Relaxed structures: CdCl2 on MoS2

In the stack, the two sheets are strained by up to about 3% to share a cell.

The stack (Cd9Cl18Mo13S26), relaxed in r2SCAN+rVV10:
66
Lattice="11.465 0 0 -5.7325 9.929 0 0 0 23.371" pbc="T T F"
S 6.616 0.255 7.001
S 3.528 1.018 7.002
S 0.44 1.782 7.003
S 8.819 2.546 7.002
S 5.732 3.31 7.006
S 2.646 4.072 7.002
S -0.44 4.837 7
S 7.936 5.601 7.001
S 4.85 6.364 7.003
S 1.764 7.129 7
S -1.323 7.892 6.999
S -4.41 8.657 7.002
S 3.969 9.419 7.003
Mo 0 0 8.557
Mo 8.379 0.763 8.557
Mo 5.293 1.527 8.557
Mo 2.204 2.291 8.557
Mo -0.883 3.055 8.556
Mo 7.496 3.819 8.557
Mo 4.409 4.582 8.559
Mo 1.322 5.345 8.554
Mo -1.764 6.11 8.551
Mo 6.614 6.875 8.556
Mo 3.527 7.637 8.557
Mo 0.442 8.401 8.552
Mo -2.645 9.166 8.554
S 6.616 0.251 10.108
S 3.531 1.018 10.11
S 0.44 1.782 10.113
S 8.817 2.547 10.112
S 5.733 3.31 10.116
S 2.644 4.073 10.112
S -0.444 4.839 10.104
S 7.938 5.605 10.107
S 4.851 6.364 10.113
S 1.76 7.125 10.105
S -1.321 7.891 10.099
S -4.406 8.659 10.109
S 3.969 9.418 10.113
Cl 2.218 1.273 13.465
Cl 6.04 1.276 13.466
Cl 9.865 1.273 13.463
Cl 0.315 4.582 13.47
Cl 4.133 4.583 13.463
Cl 7.954 4.579 13.468
Cl -1.604 7.892 13.476
Cl 2.223 7.897 13.469
Cl 6.04 7.89 13.465
Cd 0.31 0.17 14.918
Cd 4.131 0.171 14.919
Cd 7.954 0.17 14.919
Cd -1.601 3.479 14.919
Cd 2.221 3.48 14.919
Cd 6.042 3.479 14.918
Cd -3.513 6.789 14.919
Cd 0.311 6.789 14.92
Cd 4.132 6.789 14.918
Cl 0.31 2.377 16.373
Cl 4.131 2.377 16.373
Cl 7.954 2.376 16.373
Cl -1.601 5.686 16.373
Cl 2.221 5.687 16.373
Cl 6.043 5.686 16.373
Cl -3.512 8.996 16.373
Cl 0.31 8.996 16.373
Cl 4.132 8.996 16.373
